Relaxed surfaces of Fe6GeB2 (Immm)

Miller indices refer to the conventional cell with roughly a = 6.7 Å, b = 7.0 Å, c = 7.7 Å. A slab's termination, or an adsorbate's site, needn't be the most stable one. Unless it was free, the lattice is the bulk crystal's, which may come from another functional.

A (112) slab (16 B, 48 Fe and 8 Ge atoms, net moment 116.1 μB), relaxed in r2SCAN:
72
Lattice="6.2644 0 0 0.5291 9.7686 0 0 0 26.2741" pbc="T T F"
Ge 2.325 9.496 7.097
Fe 5.869 0.737 7.536
B 0.478 8.432 7.676
Fe 4.583 8.654 7.658
B 5.25 2.671 7.808
Fe 3.949 6.108 7.79
Fe 3.535 1.296 7.875
Ge 1.641 5.201 8.273
Fe 1.138 2.523 8.4
Fe 3.518 3.68 8.485
Fe 6.048 6.766 8.758
Fe 2.158 7.723 8.842
Fe 5.743 4.219 9.163
B 4.269 7.677 9.425
Fe 6.089 9.094 9.528
Fe 5.013 1.866 9.708
B 2.851 2.137 9.718
Fe 3.666 9.747 10.038
Fe 3.613 5.714 10.124
B 3.961 3.523 10.517
Fe 1.717 3.832 10.537
Fe 1.083 1.385 10.713
Fe 1.343 6.365 10.736
B 3.148 7.743 10.783
Ge 5.555 5.23 11.425
Fe 5.231 7.654 11.389
Fe 1.414 8.705 11.453
Ge 5.184 0.421 11.676
Fe 3.244 1.942 11.772
Fe 5.688 2.903 11.923
B 1.515 2.872 12.445
Fe 3.351 4.294 12.401
Fe 3.563 9.194 12.538
Fe 2.824 6.83 12.64
B 0.714 7.122 12.721
Fe 1.016 4.904 13.073
Fe 0.927 0.908 13.201
B 1.758 8.458 13.553
Fe 5.912 8.75 13.634
Fe 5.173 6.386 13.737
B 0.427 2.94 13.829
Fe 4.856 1.517 13.873
Fe 2.519 2.908 14.351
Fe 4.963 3.869 14.502
Ge 3.023 5.39 14.599
Ge 2.652 0.581 14.849
Fe 1.058 6.875 14.821
Fe 3.505 7.926 14.885
B 5.588 7.837 15.491
Fe 1.128 9.215 15.538
Fe 0.859 4.426 15.561
Fe 0.225 1.979 15.738
B 4.246 2.288 15.757
Fe 4.594 0.098 16.15
Fe 5.07 5.833 16.236
B 5.356 3.674 16.556
Fe 3.194 3.946 16.567
Fe 2.647 6.486 16.746
B 4.467 7.903 16.849
Fe 2.464 1.592 17.111
Fe 6.578 7.857 17.432
Fe 2.688 8.814 17.516
Fe 4.689 2.131 17.789
Fe 0.804 3.288 17.875
Ge 0.302 0.61 18.002
Fe 4.672 4.516 18.399
B 2.957 3.14 18.466
Fe 4.787 9.472 18.484
Fe 4.153 6.926 18.616
B 1.993 7.148 18.598
Fe 2.338 5.074 18.738
Ge 6.411 6.084 19.177

A (110) slab (12 B, 36 Fe and 6 Ge atoms, net moment 88 μB), relaxed in r2SCAN with the first 22 atoms held:
54
Lattice="6.2644 0 0 -1.3743 6.1118 0 0 0 28.7791" pbc="T T F"
Fe 3.898 1.893 11.507
Ge 5.735 0.423 11.95
Ge 1.916 3.479 11.95
Fe -0.067 5.066 12.392
Fe -0.222 2.652 13.025
Fe 2.254 5.747 13.025
Fe 2.101 1.524 13.414
Fe 3.864 3.727 13.414
B 4.231 1.627 13.748
Fe 5.953 0.249 14.327
B -0.676 4.426 14.39
B 0.424 5.8 14.39
Fe 1.434 3.865 14.452
B 3.156 2.487 15.031
Fe 3.523 0.387 15.365
Fe 5.285 2.59 15.365
Fe 1.344 1.463 15.754
Fe 3.758 4.48 15.754
Fe -0.185 5.161 16.387
Ge 5.471 0.635 16.829
Ge 1.651 3.691 16.829
Fe 3.488 2.221 17.272
Ge 5.915 0.28 7.082
Fe 4.002 1.81 7.604
Fe 0.189 2.422 8.258
Fe 2.568 5.396 8.258
Fe 1.712 0.415 8.483
Fe 4.86 4.351 8.483
B 0.704 4.449 8.86
Fe 2.397 3.094 9.313
B 3.4 1.147 9.525
B 4.517 2.543 9.525
Fe 5.51 0.603 9.626
B -0.414 5.344 10.11
Fe -0.038 3.27 10.508
Fe 1.691 5.432 10.508
Fe 1.559 1.229 10.828
Fe 4.033 4.321 10.828
Fe -0.431 2.879 17.917
Fe 1.986 5.901 17.917
Fe 1.178 0.856 18.276
Fe 4.313 4.775 18.276
B 0.173 4.874 18.627
B 2.88 1.571 19.242
B 3.989 2.957 19.242
Fe 1.863 3.522 19.291
Fe 5.016 0.999 19.356
B -0.873 5.711 19.855
Fe -0.532 3.596 20.252
Fe 1.265 5.842 20.252
Fe 0.887 1.582 20.595
Fe 3.542 4.899 20.595
Fe 3.237 2.422 21.102
Ge 4.991 1.019 21.873

A (110) slab (12 B, 36 Fe and 6 Ge atoms, net moment 88.1 μB), relaxed in r2SCAN with the first 21 atoms held:
54
Lattice="6.2644 0 0 -1.3743 6.1118 0 0 0 28.1468" pbc="T T F"
Fe 4.017 1.798 11.317
Fe 0.074 2.479 11.95
Fe 2.488 5.496 11.95
Fe 1.683 0.46 12.339
Fe 4.811 4.369 12.339
B 0.676 4.472 12.673
B 3.408 1.158 13.315
B 4.508 2.533 13.315
Fe 2.398 3.093 13.252
Fe 5.518 0.597 13.377
B -0.399 5.331 13.956
Fe -0.032 3.231 14.29
Fe 1.73 5.434 14.29
Fe 1.578 1.212 14.679
Fe 4.054 4.307 14.679
Fe 3.898 1.893 15.312
Ge 5.735 0.423 15.754
Ge 1.916 3.479 15.754
Fe -0.067 5.066 16.197
Fe -0.222 2.652 16.829
Fe 2.254 5.747 16.829
Fe 0.347 2.167 7.212
Fe 2.852 5.298 7.212
Fe 2.618 1.205 7.543
Fe 4.288 3.293 7.543
B 4.761 1.203 7.743
B -0.167 4.046 8.278
B 0.906 5.387 8.278
Fe -1.184 5.96 8.264
Fe 1.944 3.457 8.52
B 3.675 2.072 9.153
Fe -0.46 2.192 9.396
Fe 2.651 6.079 9.396
Fe 1.836 1.054 9.788
Fe 4.265 4.09 9.788
Fe 0.332 4.746 10.385
Ge 5.987 0.222 10.863
Ge 2.177 3.271 10.888
Fe 2.104 1.516 17.178
Fe 3.873 3.726 17.178
B 4.228 1.63 17.549
Fe 5.93 0.267 18.114
B -0.702 4.44 18.153
B 0.404 5.823 18.153
Fe 1.406 3.887 18.352
B 3.116 2.519 18.737
Fe 3.492 0.409 19.204
Fe 5.258 2.615 19.204
Fe 1.285 1.545 19.505
Fe 3.664 4.52 19.505
Fe -0.239 5.203 20.066
Ge 5.511 0.603 20.715
Fe 3.441 2.259 20.79
Ge 1.502 3.811 20.914

A (121) slab (16 B, 48 Fe and 8 Ge atoms, net moment 117.6 μB), relaxed in r2SCAN with the first 26 atoms held:
72
Lattice="6.2644 0 0 -1.3353 10.1991 0 0 0 25.5078" pbc="T T F"
Fe 1.977 1.742 10.561
Fe 0.912 9.231 10.813
Ge 4.084 0.535 11.127
Fe 3.246 7.567 11.07
Fe 3.587 3.701 11.185
Fe 5.921 2.037 11.442
Fe 4.855 9.527 11.694
B 3.953 5.705 11.897
Fe -0.499 4.459 12.041
Fe -0.589 7.192 12.047
Fe 1.824 5.635 12.239
B 1.521 7.714 12.261
Ge 1.639 3.218 12.59
Fe 1.453 0.801 12.94
B 0.421 8.921 12.918
Fe 3.777 1.977 13.138
Fe 2.531 9.443 13.132
B 5.589 0.732 13.282
Fe 3.352 7.108 13.485
Fe 3.621 4.399 13.737
Fe -0.309 2.735 13.994
Ge 5.458 5.902 14.052
Fe 4.961 9.068 14.109
Fe 1.031 7.404 14.366
Fe 1.301 4.695 14.618
B 0.399 0.872 14.821
Fe 3.621 0.213 7.196
B 2.679 8.44 7.296
Fe 5.892 1.309 7.372
Ge 1.643 4.77 7.404
Fe 4.66 9.011 7.394
B 1.476 0.216 7.475
Fe -0.21 6.288 7.924
Fe -0.464 3.799 8.015
Fe 1.868 2.26 8.124
Fe 0.872 8.593 8.213
Fe 3.007 6.761 8.47
Fe 3.5 4.121 8.804
B 2.53 0.357 9.004
Fe 4.257 1.823 9.095
Fe 3.03 9.261 9.233
Fe 0.448 0.26 9.361
B 0.136 2.333 9.361
Ge 5.198 8.002 9.621
B 5.307 3.537 10.031
Fe 4.992 5.624 9.997
Fe 1.169 4.191 10.08
Fe 1.103 6.802 10.174
B 2.876 5.555 10.349
Fe 0.84 9.846 15.033
Fe 2.105 2.256 15.117
B 4.224 2.891 15.145
Fe 4.558 0.808 15.155
Ge 3.002 8.622 15.532
B 3.121 4.114 15.821
Fe 2.794 6.182 15.802
Fe 5.265 4.611 16.001
Fe 5.147 7.323 15.988
B 0.728 6.052 16.184
Fe -0.23 2.263 16.42
Fe -1.134 9.829 16.698
Fe 1.057 8.064 16.964
Fe 1.434 4.176 17.134
Fe 3.726 2.669 17.163
Fe 3.681 0.153 17.274
Ge 1.694 1.537 17.711
B 1.811 6.26 17.676
Fe 3.666 5.204 17.779
Fe 3.536 7.697 17.798
B -0.738 8.166 17.895
Fe -0.291 6.18 18.034
Ge 5.55 3.751 18.412

A (100) slab (16 B, 48 Fe and 8 Ge atoms, net moment 120.1 μB), relaxed in r2SCAN:
72
Lattice="7.1531 0 0 0 7.8274 0 0 0 26.9672" pbc="T T F"
Fe 1.265 0 7.157
Fe 5.888 0 7.157
Fe 0 2.437 7.241
Fe 0 5.39 7.241
Ge 3.577 3.914 7.958
Ge 3.577 0 8.167
B 0.938 3.914 8.414
B 6.215 3.914 8.414
B 0 0.904 8.595
Fe 2.097 2.004 8.6
Fe 5.056 2.004 8.6
Fe 2.097 5.823 8.6
Fe 5.056 5.823 8.6
B 0 6.923 8.595
Fe 0 2.557 9.807
Fe 0 5.27 9.807
Fe 1.442 0 9.938
Fe 5.711 0 9.938
Fe 2.19 3.914 10.298
Fe 4.963 3.914 10.298
Fe 3.577 1.339 10.489
Fe 3.577 6.489 10.489
Fe 1.579 1.932 11.779
Fe 5.574 1.932 11.779
B 3.577 3.034 11.762
Ge 0 3.914 11.817
B 3.577 4.794 11.762
Fe 1.579 5.895 11.779
Fe 5.574 5.895 11.779
Ge 0 0 11.908
B 2.633 0 11.871
B 4.52 0 11.871
Fe 3.577 1.457 13.167
Fe 2.151 3.914 13.165
Fe 5.003 3.914 13.165
Fe 3.577 6.37 13.167
Fe 1.426 0 13.802
Fe 5.727 0 13.802
Fe 0 2.456 13.8
Fe 0 5.371 13.8
B 0.943 3.914 15.096
Ge 3.577 3.914 15.059
B 6.21 3.914 15.096
Ge 3.577 0 15.151
B 0 0.88 15.206
Fe 1.997 1.981 15.188
Fe 5.156 1.981 15.188
Fe 1.997 5.846 15.188
Fe 5.156 5.846 15.188
B 0 6.947 15.206
Fe 0 2.575 16.478
Fe 0 5.252 16.478
Fe 1.386 0 16.669
Fe 5.767 0 16.669
Fe 2.134 3.914 17.029
Fe 5.019 3.914 17.029
Fe 3.577 1.357 17.16
Fe 3.577 6.471 17.16
Fe 1.48 1.909 18.367
Fe 5.673 1.909 18.367
B 3.577 3.01 18.372
B 3.577 4.818 18.372
Fe 1.48 5.918 18.367
Fe 5.673 5.918 18.367
B 2.638 0 18.553
B 4.515 0 18.553
Ge 0 3.914 18.8
Ge 0 0 19.01
Fe 3.577 1.477 19.727
Fe 3.577 6.351 19.727
Fe 2.311 3.914 19.81
Fe 4.842 3.914 19.81

A (211) slab (16 B, 48 Fe and 8 Ge atoms, net moment 120.6 μB), relaxed in r2SCAN with the first 28 atoms held:
72
Lattice="6.2644 0 0 0.8062 10.5729 0 0 0 25.2636" pbc="T T F"
Ge 1.916 7.591 10.51
Fe 1.578 5.083 10.603
Fe 3.898 5.979 10.85
B 0.976 2.982 10.881
Fe 3.105 3.227 11.13
Fe 3.772 0.672 11.289
B 5.882 0.203 11.603
Fe 3.864 8.487 11.695
Fe 6.043 7.353 11.846
Ge 5.735 4.88 11.921
Fe 5.428 2.407 11.995
Fe 1.342 1.273 12.146
B 5.589 9.557 12.238
Fe 1.434 9.088 12.552
Fe 2.101 6.532 12.712
Fe 1.308 3.78 12.992
B 4.231 6.778 12.96
Fe 3.629 4.676 13.238
Ge 3.29 2.169 13.331
Fe 3.758 10.234 13.424
Fe 5.273 0.557 13.67
B 3.156 8.133 13.702
Fe 5.285 8.378 13.95
Fe 5.953 5.823 14.11
B 1.798 5.354 14.424
Fe 5.238 3.065 14.516
Fe 1.152 1.931 14.667
Ge 1.651 10.031 14.741
Fe 4.689 6.864 7.23
Ge 4.059 9.488 7.369
Ge 5.997 2.461 7.529
Fe 3.964 4.003 7.494
B 0.582 7.027 7.557
Fe 6.355 4.973 7.728
Fe 5.481 0.023 8.074
B 5.919 8.414 8.055
Fe 1.708 0.762 8.183
Fe 1.786 8.652 8.21
Fe 2.37 6.071 8.415
B 4.474 5.617 8.834
Fe 1.699 3.284 8.862
Fe 3.911 2.065 9.088
Fe 4.081 7.899 9.292
B 3.369 4.409 9.45
Fe 6.172 6.634 9.511
Fe 5.481 3.886 9.762
Fe 6.218 1.379 9.898
Fe 6.161 9.241 10.125
B 2.089 1.601 10.168
Fe 2.349 10.085 10.364
Fe 1.319 7.568 14.787
Fe 3.542 6.439 14.975
B 0.682 4.151 15.071
Fe 3.405 1.059 15.523
Fe 2.823 3.686 15.462
B 5.627 1.352 15.736
Fe 3.53 8.927 15.751
Fe 5.775 9.832 15.952
Fe 4.945 4.789 16.285
Fe 1.208 5.733 16.386
Ge 5.504 7.219 16.373
B 4.59 2.644 16.482
Fe 0.504 2.982 16.807
Fe 1.071 0.385 16.979
Fe 1.209 8.5 17.111
Fe 3.193 7.051 17.395
B 3.088 0.054 17.473
Fe 2.772 2.227 17.513
Fe 5 0.912 17.693
B 2.983 9.234 17.805
Ge 2.648 4.626 17.928
Fe 5.031 8.976 18.074

A (031) slab (20 B, 60 Fe and 10 Ge atoms, net moment 147.9 μB), relaxed in r2SCAN with the first 35 atoms held:
90
Lattice="6.6737 0 0 -3.3368 12.2737 0 0 0 25.9654" pbc="T T F"
Fe -1.928 9.985 10.918
Fe 1.928 9.985 10.918
Fe 3.337 12.051 10.898
Fe 2.003 4.479 11.113
Fe 4.671 4.479 11.113
B 3.337 2.926 11.586
B 3.337 6.102 11.602
Fe 0 8.183 11.632
Ge 0 2.084 11.842
B 3.337 1.243 12.099
Fe 3.337 8.259 12.053
B 0 10.34 12.083
Fe -1.334 11.964 12.572
Fe 1.334 11.964 12.572
Fe 0 4.392 12.787
Fe -1.408 6.457 12.767
Fe 1.408 6.457 12.767
Ge 3.337 10.614 12.983
Fe 1.928 2.498 13.199
Fe 4.745 2.498 13.199
Fe 3.337 4.563 13.179
Fe -1.334 9.265 13.394
Fe 1.334 9.265 13.394
Fe 0 0.696 13.913
B 0 7.712 13.867
B 0 10.889 13.883
Ge 3.337 6.87 14.123
Fe 3.337 0.772 14.334
B 0 2.852 14.363
B 0 6.029 14.38
Fe 1.334 4.476 14.853
Fe 5.34 4.476 14.853
Fe -1.928 11.243 15.048
Fe 1.928 11.243 15.048
Fe 3.337 9.178 15.068
Fe 3.337 10.852 7.196
Ge 3.337 4.815 7.302
B 0 0.811 7.731
B 0 3.962 7.83
Fe 1.295 2.414 8.076
Fe 5.378 2.414 8.076
Fe 3.337 7.163 8.204
Ge 0 10.401 8.342
Ge 3.337 1.075 8.356
Fe -2.015 9.17 8.371
Fe 2.015 9.17 8.371
Fe -1.351 5.239 8.646
Fe 1.351 5.239 8.646
Fe 0 7.705 8.842
Fe -1.972 11.963 8.798
Fe 1.972 11.963 8.798
Fe 3.337 3.386 9.348
B 3.337 10.455 9.378
B 0 1.316 9.456
B 3.337 5.534 9.723
Fe 0 3.478 9.876
B 3.337 8.724 9.894
Fe 2.005 7.164 10.261
Fe 4.669 7.164 10.261
Fe 1.962 1.647 10.514
Fe 4.712 1.647 10.514
Fe 0 11.83 10.53
Ge 0 5.857 10.71
Ge 3.337 3.103 15.272
Fe 0 9.383 15.436
Fe -1.369 7.278 15.467
Fe 1.369 7.278 15.467
Fe 1.334 1.8 15.688
Fe 5.339 1.8 15.688
B 0 0.248 16.046
Fe 3.337 5.469 16.105
B 0 3.407 16.22
B 3.337 7.651 16.502
B 3.337 10.8 16.59
Fe 0 5.496 16.687
Fe 3.337 1.339 17.187
Fe -1.96 9.292 17.16
Fe 1.96 9.292 17.16
Fe 1.898 3.789 17.313
Fe 4.775 3.789 17.313
Ge 0 7.842 17.616
Ge 0 10.903 17.556
Fe -2.023 12.127 17.583
Fe 2.023 12.127 17.583
Fe 0 1.863 17.747
Fe 2.067 6.584 17.875
Fe 4.606 6.584 17.875
B 3.337 5.016 18.151
B 3.337 8.186 18.227
Fe 3.337 10.418 18.751

A (130) slab (20 B, 60 Fe and 10 Ge atoms, net moment 147.4 μB), relaxed in r2SCAN with the first 36 atoms held:
90
Lattice="7.8274 0 0 -3.9137 10.6302 0 0 0 26.1282" pbc="T T F"
Fe 1.932 1.876 10.838
Fe 5.895 1.876 10.838
B -0.88 5.549 11.199
B 0.88 5.549 11.199
Fe 0 0.114 11.636
Fe 2.503 4.293 11.648
Fe 5.324 4.293 11.648
Fe -1.932 9.221 11.561
Fe 1.932 9.221 11.561
B 3.914 5.866 12.085
Fe 0 7.352 12.061
Ge 0 2.407 12.322
Ge 3.914 2.407 12.322
Fe 3.914 8.091 12.583
B 0 9.578 12.559
Fe 2.503 0.521 12.996
Fe 5.324 0.521 12.996
Fe 0 4.7 13.009
Fe -1.982 6.222 13.083
Fe 1.982 6.222 13.083
B -3.034 9.895 13.445
B 3.034 9.895 13.445
Fe 1.932 2.937 13.806
Fe 5.895 2.937 13.806
Fe 3.914 4.459 13.881
Fe -1.411 8.638 13.894
Fe 1.411 8.638 13.894
Fe 0 1.068 14.306
B 0 10.211 14.331
Ge 0 6.752 14.567
Ge 3.914 6.752 14.567
Fe 3.914 1.807 14.829
B 0 3.293 14.804
Fe -1.411 4.866 15.241
Fe 1.411 4.866 15.241
Fe 3.914 9.045 15.254
Fe 1.988 0.389 7.172
Fe 5.839 0.389 7.172
Fe 3.914 1.996 7.361
Ge 3.914 4.366 7.498
Fe 3.914 9.384 7.651
B 0 0.94 8.011
Fe 0 10.099 8.254
Fe 1.419 2.518 8.507
Fe 6.408 2.518 8.507
Fe -1.933 8.174 8.492
Fe 1.933 8.174 8.492
Fe 3.914 6.594 8.565
B 3.016 1.208 9.051
B 4.811 1.208 9.051
Fe 2.014 4.866 9.293
Fe 5.813 4.866 9.293
Fe 0 6.297 9.439
Fe -2.543 10.599 9.422
Fe 2.543 10.599 9.422
B 0 1.528 9.814
Fe 3.914 3.063 9.771
Ge 0 8.579 10.034
Ge 3.914 8.662 10.067
Fe 0 3.76 10.253
B 3.914 5.233 10.333
Fe -2.48 6.805 10.731
Fe 2.48 6.805 10.731
Fe 3.914 0.297 10.791
Fe -1.902 10.589 15.351
Fe 1.902 10.589 15.351
B 3.02 3.61 15.643
B 4.807 3.61 15.643
Fe -1.966 7.284 15.994
Fe 1.966 7.284 15.994
Fe 1.408 2.349 16.182
Fe 6.419 2.349 16.182
Fe 0 8.929 16.186
Fe 3.914 5.379 16.49
B 0 3.939 16.578
B 3.914 7.558 16.828
Ge 0 0.47 16.869
Fe 0 6.069 17.11
Ge 3.914 0.535 17.178
Fe 3.914 2.872 17.369
Fe -2.485 9.162 17.442
Fe 2.485 9.162 17.442
Fe 1.898 4.414 17.54
Fe 5.929 4.414 17.54
B -0.868 7.847 17.801
B 0.868 7.847 17.801
Fe 2.548 6.722 18.287
Fe 5.28 6.722 18.287
B 3.914 8.184 18.518
Ge 3.914 4.738 18.994

A (001) slab (12 B, 36 Fe and 6 Ge atoms, net moment 87.5 μB), relaxed in r2SCAN with the first 18 atoms held:
54
Lattice="6.6737 0 0 0 7.1531 0 0 0 25.001" pbc="T T F"
B 0 3.577 10.984
Fe 2.003 0 11.514
Fe 4.671 0 11.514
Fe 3.337 2.001 12.036
Fe 3.337 5.152 12.036
Fe 0 1.576 12.085
Fe 0 5.577 12.085
Fe 1.334 3.577 12.607
Fe 5.34 3.577 12.607
B 3.337 0 13.137
Ge 0 0 14.017
Fe 1.928 1.418 14.017
Fe 4.745 1.418 14.017
B 0 2.636 14.017
Ge 3.337 3.577 14.017
B 0 4.518 14.017
Fe 1.928 5.735 14.017
Fe 4.745 5.735 14.017
B 3.337 0 7.279
Fe 1.57 3.577 7.873
Fe 5.103 3.577 7.873
Fe 3.337 1.84 8.019
Fe 3.337 5.313 8.019
Fe 0 1.604 8.116
Fe 0 5.549 8.116
Fe 1.988 0 8.763
Fe 4.685 0 8.763
B 0 3.577 9.209
Ge 3.337 3.577 9.811
Ge 0 0 10.11
B 3.337 0.966 10.112
Fe 1.395 2.153 10.138
Fe 5.279 2.153 10.138
Fe 1.395 5 10.138
Fe 5.279 5 10.138
B 3.337 6.187 10.112
B 3.337 0 14.885
Fe 1.311 3.577 15.389
Fe 5.362 3.577 15.389
Fe 0 1.574 15.964
Fe 3.337 2.095 16.042
Fe 3.337 5.059 16.042
Fe 0 5.579 15.964
Fe 1.972 0 16.458
Fe 4.701 0 16.458
B 0 3.577 17.084
B 3.337 0.858 17.771
Fe 1.481 2.195 17.755
Fe 5.193 2.195 17.755
Fe 1.481 4.958 17.755
Fe 5.193 4.958 17.755
B 3.337 6.295 17.771
Ge 0 0 18.065
Ge 3.337 3.577 18.545

A (011) slab (8 B, 24 Fe and 4 Ge atoms, net moment 58.7 μB), relaxed in r2SCAN with the first 15 atoms held:
36
Lattice="6.2644 0 0 -2.7096 5.6481 0 0 0 24.2469" pbc="T T F"
Fe 5.765 0.314 10.024
B 3.953 1.454 10.545
Fe 1.824 1.218 10.802
Fe 3.246 3.476 10.802
Fe -0.589 2.649 11.444
Fe 0.912 5.033 11.444
B 1.521 2.985 11.897
Fe -1.409 4.83 12.35
Ge 5.458 0.507 12.49
Fe 3.352 1.833 12.63
B 0.421 3.678 13.084
Fe 1.031 1.63 13.537
Fe 2.531 4.014 13.537
Fe -1.303 3.187 14.179
Fe 0.118 5.445 14.179
Ge 1.101 3.25 6.996
Fe 3.24 1.903 7.172
Fe -0.897 4.507 7.346
B 5.403 0.542 7.902
Fe 1.118 1.005 8.301
Fe 3.132 4.206 8.301
Fe 3.594 0.087 8.742
Fe 5.031 2.37 8.742
B 2.873 2.134 9.199
Fe 1.063 3.274 9.635
Ge -1.059 4.609 9.843
B -1.971 5.183 14.393
Fe 5.139 0.708 14.861
Ge 2.967 2.075 15.304
Fe 0.873 3.393 15.36
B -0.917 4.52 15.846
Fe 1.008 0.831 16.053
Fe 3.242 4.38 16.053
Fe -1.109 2.443 16.535
Fe 0.873 5.592 16.535
B 5.513 0.473 16.963
